Relaxed structures from a DFT study of an O vacancy near the interface of SiO2 on the polar faces of 4H-SiC

They can include metastable forms and reference structures, such as a clean host or a free molecule. Learned potentials proposed many of the starting structures, and made any amorphous part.

A periodic cell (C182H16O125Si240, charge -1, net moment 1 μB), relaxed in HSE06:
563
Lattice="10.6704 11.089 0 -11.524 11.089 0 -0.8096 0.6209 25.9901" pbc="T T T"
C 3.631 15.721 0.512
C 4.042 4.619 0.599
C 3.171 7.61 0.65
C -6.602 12.745 0.637
C 2.736 18.709 0.643
C 0.966 5.297 0.74
C 6.149 6.843 0.701
C -4.947 6.864 0.709
C -2.836 9.042 0.706
C 8.267 9.023 0.715
C -3.568 12.139 0.748
C 7.533 12.13 0.746
C 4.504 12.717 0.659
C 0.541 16.386 0.735
C 1.887 2.379 0.786
C -1.085 3.046 0.805
C -1.916 6.068 0.799
C 0.179 8.29 0.813
C -5.8 9.821 0.794
C 5.301 9.809 0.791
C -8.782 10.559 0.77
C 2.312 10.554 0.773
C -0.679 11.207 0.78
C 10.421 11.196 0.784
C 1.458 13.467 0.774
C -1.514 14.144 0.808
C -4.499 14.984 0.778
C 6.602 14.976 0.79
C -2.34 17.156 0.819
C -0.247 19.376 0.821
Si 2.76 5.834 1.196
Si 3.199 13.982 1.241
Si 2.322 16.937 1.182
Si -3.245 7.325 1.343
Si -6.227 8.09 1.34
Si 4.875 8.069 1.332
Si 1.899 8.807 1.349
Si -4.073 10.334 1.286
Si 7.029 10.319 1.278
Si -4.944 13.276 1.344
Si -7.894 14.01 1.264
Si -5.823 16.199 1.295
Si 5.307 16.218 1.3
Si 0.607 3.577 1.399
Si -2.36 4.319 1.393
Si -0.228 6.582 1.438
Si -1.121 9.501 1.379
Si 4.03 11.033 1.368
Si -7.067 11.063 1.355
Si 1.03 11.746 1.39
Si -10.066 11.752 1.393
Si 6.167 13.26 1.361
Si 0.177 14.666 1.397
Si -2.801 15.41 1.395
Si -0.657 17.671 1.448
Si -3.687 18.399 1.351
Si 1.465 19.91 1.355
Si -1.551 20.583 1.389
Si 9.204 12.449 1.511
Si -1.899 12.457 1.512
C 2.321 16.929 3.133
C 2.738 5.843 3.155
C -3.225 7.32 3.231
C -6.224 8.072 3.223
C 4.876 8.066 3.223
C 1.9 8.801 3.241
C -4.069 10.314 3.202
C 7.03 10.309 3.199
C -7.067 11.04 3.242
C 4.031 11.032 3.248
C -4.937 13.242 3.238
C 6.164 13.238 3.245
C -7.915 13.974 3.197
C 3.191 13.985 3.169
C -5.796 16.201 3.213
C 5.297 16.2 3.2
C -3.653 18.404 3.239
C 1.475 19.893 3.242
C 0.615 3.606 3.278
C -2.365 4.356 3.267
C -0.227 6.57 3.295
C -1.103 9.521 3.263
C -10.06 11.752 3.273
C 1.038 11.755 3.269
C -1.926 12.477 3.345
C 9.172 12.474 3.345
C 0.19 14.696 3.274
C -2.794 15.446 3.27
C -0.65 17.658 3.3
C -1.529 20.606 3.27
Si 2.339 4.123 3.835
Si 4.444 6.335 3.829
Si -4.509 8.572 3.835
Si 6.586 8.566 3.837
Si -6.223 14.478 3.847
Si 4.88 14.474 3.845
Si 1.912 15.212 3.826
Si 4.018 17.43 3.825
Si 0.208 1.893 3.928
Si -0.654 4.843 3.894
Si -3.662 5.595 3.852
Si 1.493 7.068 3.86
Si -1.519 7.803 3.887
Si -7.493 9.312 3.865
Si 3.604 9.3 3.865
Si 0.616 10.022 3.881
Si 8.72 10.747 3.904
Si -2.376 10.75 3.902
Si -5.36 11.523 3.862
Si 5.74 11.513 3.864
Si -8.344 12.267 3.869
Si 2.755 12.264 3.859
Si -0.22 12.982 3.926
Si -3.235 13.723 3.891
Si 7.869 13.721 3.892
Si -1.085 15.93 3.895
Si -4.097 16.682 3.86
Si 1.068 18.16 3.856
Si -1.95 18.889 3.891
Si 0.187 21.113 3.885
C 2.339 4.123 5.746
C -3.658 5.596 5.745
C 4.45 6.342 5.736
C -4.51 8.565 5.735
C 6.587 8.564 5.738
C 4.883 14.469 5.746
C 1.915 15.213 5.737
C 4.024 17.431 5.729
C 0.198 1.894 5.802
C -0.658 4.848 5.774
C 1.488 7.074 5.756
C -1.517 7.807 5.771
C -7.492 9.304 5.761
C 3.604 9.302 5.762
C 0.618 10.029 5.777
C -2.377 10.753 5.782
C 8.72 10.752 5.784
C -5.358 11.506 5.756
C 5.74 11.504 5.756
C -8.344 12.255 5.771
C 2.755 12.26 5.762
C -0.228 12.985 5.8
C -3.232 13.72 5.773
C 7.867 13.72 5.773
C -6.214 14.468 5.751
C -1.084 15.936 5.774
C -4.083 16.684 5.753
C 1.065 18.16 5.751
C -1.943 18.894 5.774
C 0.191 21.115 5.78
Si 0.638 3.627 6.382
Si -2.372 4.36 6.371
Si 2.76 5.843 6.384
Si -0.219 6.578 6.37
Si -3.235 7.327 6.359
Si -6.215 8.067 6.368
Si 4.882 8.064 6.37
Si 1.905 8.797 6.389
Si -1.089 9.53 6.397
Si -4.086 10.278 6.393
Si 7.012 10.274 6.395
Si -7.063 11.025 6.392
Si 4.035 11.023 6.389
Si -10.044 11.754 6.407
Si 1.053 11.756 6.403
Si -1.949 12.484 6.384
Si 9.15 12.482 6.385
Si -4.943 13.226 6.377
Si 6.156 13.224 6.376
Si -7.914 13.978 6.388
Si 3.184 13.98 6.386
Si 0.211 14.716 6.38
Si -2.8 15.449 6.373
Si -5.797 16.199 6.36
Si 5.301 16.199 6.358
Si 2.334 16.931 6.382
Si -0.645 17.666 6.37
Si -3.663 18.414 6.362
Si 1.479 19.886 6.388
Si -1.516 20.618 6.399
C -2.368 4.357 8.249
C -0.214 6.582 8.246
C -3.237 7.333 8.235
C -5.799 16.201 8.245
C 5.298 16.201 8.241
C -0.639 17.671 8.246
C -3.663 18.422 8.239
C 0.643 3.628 8.26
C 2.758 5.842 8.282
C -6.212 8.064 8.264
C 4.886 8.065 8.266
C -9.19 8.797 8.28
C 1.906 8.798 8.28
C -1.087 9.535 8.282
C -4.084 10.28 8.286
C 7.013 10.28 8.287
C -7.062 11.02 8.289
C 4.034 11.021 8.286
C -10.046 11.758 8.296
C 1.052 11.759 8.293
C -1.948 12.48 8.257
C 9.148 12.479 8.258
C -4.944 13.214 8.261
C 6.153 13.215 8.259
C -7.911 13.973 8.288
C 3.186 13.974 8.285
C 0.218 14.717 8.258
C -2.793 15.445 8.252
C 2.332 16.931 8.28
C -1.514 20.624 8.284
Si -1.058 3.105 8.847
Si -1.936 6.115 8.821
Si -1.484 14.194 8.847
Si -4.533 14.946 8.834
Si 6.564 14.947 8.832
Si -2.362 17.204 8.822
Si 1.052 5.346 8.909
Si -4.934 6.832 8.885
Si -7.909 7.566 8.914
Si 3.188 7.566 8.914
Si 0.198 8.301 8.899
Si -2.801 9.046 8.9
Si -5.789 9.784 8.921
Si 5.308 9.784 8.92
Si -8.765 10.522 8.916
Si 2.332 10.523 8.914
Si -11.762 11.266 8.907
Si -0.665 11.266 8.905
Si -3.65 12.007 8.914
Si 7.447 12.007 8.914
Si -6.642 12.74 8.94
Si 4.455 12.74 8.938
Si -9.614 13.49 8.924
Si 1.483 13.49 8.923
Si -7.491 15.697 8.915
Si 3.607 15.697 8.915
Si 0.626 16.435 8.909
Si -5.361 17.92 8.886
Si -0.229 19.39 8.9
Si -3.229 20.135 8.902
C -1.045 3.092 10.706
C -1.935 6.121 10.669
C -1.47 14.181 10.707
C -4.54 14.936 10.683
C 6.556 14.937 10.682
C -2.361 17.21 10.67
C 1.052 5.342 10.816
C -4.931 6.83 10.781
C -7.903 7.567 10.819
C 3.194 7.569 10.818
C 0.195 8.295 10.788
C -2.801 9.045 10.793
C -5.787 9.783 10.825
C 5.309 9.785 10.824
C -8.768 10.524 10.804
C 2.329 10.525 10.803
C -11.765 11.274 10.797
C -0.667 11.274 10.796
C -3.645 12.011 10.824
C 7.451 12.012 10.823
C -9.615 13.498 10.828
C 1.482 13.499 10.828
C -7.485 15.697 10.821
C 3.612 15.698 10.821
C 0.626 16.431 10.818
C -5.358 17.92 10.782
C -0.231 19.384 10.79
C -3.228 20.134 10.796
C -6.643 12.738 10.868
C 4.453 12.739 10.867
Si -2.365 4.354 11.086
Si -2.791 15.443 11.088
Si -5.325 5.093 11.384
Si 2.765 5.844 11.447
Si -0.258 6.561 11.392
Si -3.215 7.299 11.382
Si -9.199 8.799 11.418
Si 1.898 8.799 11.415
Si -1.083 9.542 11.391
Si -4.076 10.28 11.436
Si 7.02 10.28 11.437
Si -10.052 11.765 11.404
Si 1.046 11.764 11.405
Si -4.918 13.253 11.449
Si 6.179 13.254 11.447
Si -5.752 16.182 11.383
Si -0.684 17.65 11.393
Si -3.642 18.388 11.383
Si -1.51 20.631 11.392
Si -1.51 1.425 11.451
Si 0.603 3.621 11.452
Si -6.196 8.06 11.461
Si 4.901 8.061 11.46
Si -7.074 10.998 11.48
Si 4.023 10.999 11.479
Si -1.936 12.514 11.451
Si -7.922 13.99 11.497
Si 3.175 13.99 11.498
Si 0.178 14.71 11.454
Si 2.339 16.932 11.451
C -2.357 4.337 12.809
C -2.783 15.426 12.811
C -5.278 5.081 13.262
C 2.786 5.86 13.347
C -0.285 6.53 13.291
C -3.196 7.268 13.276
C -9.217 8.796 13.293
C 1.879 8.796 13.289
C -1.08 9.556 13.26
C -4.075 10.279 13.322
C 7.021 10.28 13.325
C -10.047 11.766 13.26
C 1.05 11.767 13.261
C -5.705 16.17 13.261
C -0.711 17.619 13.293
C -3.622 18.357 13.277
C -1.507 20.646 13.26
C -1.514 1.451 13.426
C 0.564 3.625 13.401
C -6.178 8.055 13.402
C 4.92 8.057 13.4
C -7.075 10.98 13.405
C 4.022 10.981 13.404
C -1.94 12.54 13.427
C -4.902 13.267 13.38
C 6.195 13.268 13.377
C 0.138 14.715 13.407
C 2.36 16.948 13.355
C -7.941 14.011 13.457
C 3.157 14.011 13.46
Si -0.903 4.791 13.837
Si -3.458 5.436 13.785
Si -1.501 7.812 13.839
Si -1.33 15.881 13.839
Si -3.886 16.524 13.785
Si -1.928 18.902 13.839
Si -2.74 2.881 13.868
Si -6.539 6.298 13.918
Si 4.556 6.299 13.912
Si 1.422 7.071 13.887
Si -10.479 10.046 13.879
Si 0.618 10.046 13.879
Si -2.367 10.772 13.926
Si 8.73 10.773 13.925
Si -3.168 13.97 13.869
Si 0.995 18.16 13.891
Si 0.225 1.873 13.987
Si 2.247 4.198 14.029
Si -4.432 8.525 13.953
Si 6.665 8.526 13.955
Si -7.54 9.215 14.036
Si 3.555 9.215 14.032
Si -5.35 11.518 13.965
Si 5.746 11.521 13.965
Si -8.363 12.237 13.958
Si 2.734 12.236 13.96
Si -0.201 12.961 13.989
Si -6.175 14.506 13.956
Si 4.923 14.505 13.957
Si 1.821 15.287 14.039
C -2.376 4.406 15.126
C -2.804 15.495 15.127
H 1.262 7.142 15.334
H 0.836 18.229 15.338
O -6.295 6.165 15.545
O 4.797 6.169 15.539
O -1.559 7.939 15.469
O -10.429 10.215 15.523
O 0.668 10.214 15.523
O -1.984 19.029 15.468
O 0.427 1.658 15.646
O 1.992 4.494 15.637
O -4.107 8.558 15.583
O 6.994 8.559 15.584
O 3.323 8.943 15.649
O -2.362 10.505 15.555
O 8.737 10.508 15.554
O -5.435 11.524 15.581
O 5.652 11.547 15.582
O -8.575 12.116 15.587
O 2.523 12.116 15.588
O 0.001 12.746 15.648
O -6.01 14.727 15.584
O 5.089 14.723 15.586
O -7.763 8.941 15.656
O 1.568 15.58 15.654
Si -2.612 8.996 16.121
Si -3.035 20.087 16.12
H -2.392 4.446 16.211
Si -9.999 11.633 16.214
Si 1.1 11.631 16.216
H -2.823 15.535 16.212
Si -6.342 16.012 16.511
Si 4.766 16.007 16.515
H -0.702 1.774 17.088
Si 2.389 5.14 17.078
O 2.438 6.757 17.076
Si -8.025 8.258 17.12
Si 3.07 8.251 17.111
Si -5.301 11.839 17.146
Si 5.798 11.85 17.148
H -1.127 12.868 17.084
Si 1.978 16.233 17.088
O 2.023 17.847 17.082
O -4.065 12.854 17.341
O 7.022 12.877 17.347
O -7.652 15.673 17.387
O 3.456 15.667 17.396
O -4.819 5.281 17.648
O -5.259 16.379 17.644
O -2.358 8.935 17.687
O -6.638 12.566 17.707
O 4.457 12.559 17.733
O -2.77 20.025 17.686
O -6.583 8.211 17.833
O 4.527 8.2 17.793
O -9.881 11.491 17.813
O 1.22 11.491 17.816
O -1.085 1.537 17.941
O -5.047 10.413 17.881
O 6.065 10.414 17.86
O -1.496 12.646 17.947
O -9.035 9.1 18.061
O 2.072 9.1 18.062
O 1.48 4.577 18.28
O 1.085 15.692 18.321
Si -2.909 13.238 18.401
Si 8.19 13.255 18.401
O -2.36 3.786 18.521
O -2.815 14.862 18.526
Si 5.572 9.079 18.639
O -2.15 6.483 18.727
Si -5.53 9.085 18.677
O -2.584 17.568 18.725
Si -2.715 7.987 18.942
Si -9.622 10.329 18.94
Si 1.473 10.322 18.942
Si -3.138 19.079 18.938
O -4.748 19.17 19.038
O -4.327 8.077 19.054
Si -6.993 13.32 19.101
Si 4.125 13.315 19.132
Si -5.201 5.039 19.246
O -8.558 13.68 19.204
Si -5.664 16.139 19.239
O 2.565 13.709 19.266
O -6.069 14.589 19.385
O 5.057 14.58 19.401
Si -2.376 5.073 19.51
Si -2.843 16.159 19.497
Si 1.88 3.715 19.616
Si 1.463 14.815 19.644
H -6.248 5.941 19.718
O 0.066 10.033 19.666
H -6.704 17.047 19.706
O -0.355 21.12 19.668
O -3.319 12.527 19.794
O 7.764 12.563 19.798
O -6.216 9.579 20.042
O 4.863 9.568 19.988
O -3.864 5.218 20.137
O -4.322 16.315 20.129
O 0.528 3.01 20.161
O -8.577 10.668 20.151
O 2.515 10.668 20.154
O -6.562 12.272 20.241
O 0.106 14.115 20.178
O -2.059 8.609 20.261
O 4.532 12.263 20.273
O -2.479 19.699 20.259
O -1.286 4.861 20.67
Si -7.037 10.805 20.682
Si 4.062 10.778 20.67
O -1.753 15.936 20.661
O 2.473 4.652 20.795
Si -0.993 9.67 20.836
Si -1.434 20.788 20.825
O 2.016 15.759 20.868
Si -0.452 3.617 21.314
O 9.255 10.986 21.326
Si -2.832 12.243 21.303
Si 8.273 12.281 21.301
Si -0.933 14.69 21.293
O -1.839 10.956 21.354
O -1.516 2.478 21.743
O -1.953 13.537 21.74
O 1.18 6.637 21.831
O 0.631 17.79 21.763
O -0.205 8.94 22.043
O -0.67 20.096 22.074
O 4.534 10.706 22.215
O -6.604 10.793 22.243
O -4.17 12.069 22.225
O 6.942 12.052 22.221
Si 1.239 16.342 22.173
Si 1.868 5.179 22.26
O 0.509 4.19 22.491
O 0.002 15.309 22.483
Si 0.249 7.564 22.757
Si -0.235 18.718 22.767
Si 5.643 11.538 23.072
Si -5.496 11.646 23.091
O -1.098 6.745 23.199
O -1.551 17.868 23.219
O 2.122 16.593 23.503
O -6.298 12.84 23.817
O 4.812 12.663 23.853
O -2.263 4.448 24.13
O 1.13 7.893 24.075
O -2.697 15.555 24.132
O 0.706 18.992 24.059
O 3.67 14.779 24.243
O -7.727 14.893 24.22
O -1.346 2.014 24.342
O -6.013 5.991 24.328
O -7.184 8.161 24.282
O -4.461 8.303 24.294
O 3.994 8.301 24.284
O -2.427 10.423 24.349
O 6.179 10.645 24.291
O -4.978 10.732 24.316
O -1.754 13.143 24.344
O -6.534 17.087 24.261
O -4.837 19.313 24.307
O -8.728 10.096 24.352
O 2.336 10.066 24.36
O -11.102 11.232 24.36
O -0.014 11.251 24.356
O -8.891 12.636 24.358
O 2.212 12.633 24.38
O -2.81 21.446 24.367
Si 3.403 5.37 24.468
Si -1.493 5.863 24.483
Si -1.931 16.965 24.496
Si 3.257 16.261 24.616
Si -7.511 13.411 24.728
Si -5.79 7.52 24.834
Si 5.304 7.486 24.809
Si -8.672 8.549 24.785
Si 2.457 8.497 24.78
Si -3.828 9.732 24.843
Si 7.311 9.653 24.848
Si 3.651 13.279 24.764
Si -9.598 11.313 24.918
Si 1.492 11.289 24.919
Si -1.473 11.645 24.908
Si 9.629 11.614 24.913
Si -2.296 3.112 25.072
Si -2.727 14.218 25.077
O -0.099 5.649 25.32
O -0.523 16.747 25.314
O -2.541 6.758 25.355
O -4.062 13.223 25.363
O 7.019 13.23 25.363
O -2.953 17.861 25.38
H 1.008 3.015 25.68
H -0.645 8.862 25.708
H 4.46 10.432 25.689
H -6.637 10.454 25.692
H 0.565 14.094 25.67
H -5.309 15.615 25.671
H 5.823 15.583 25.686
H -1.077 19.952 25.717
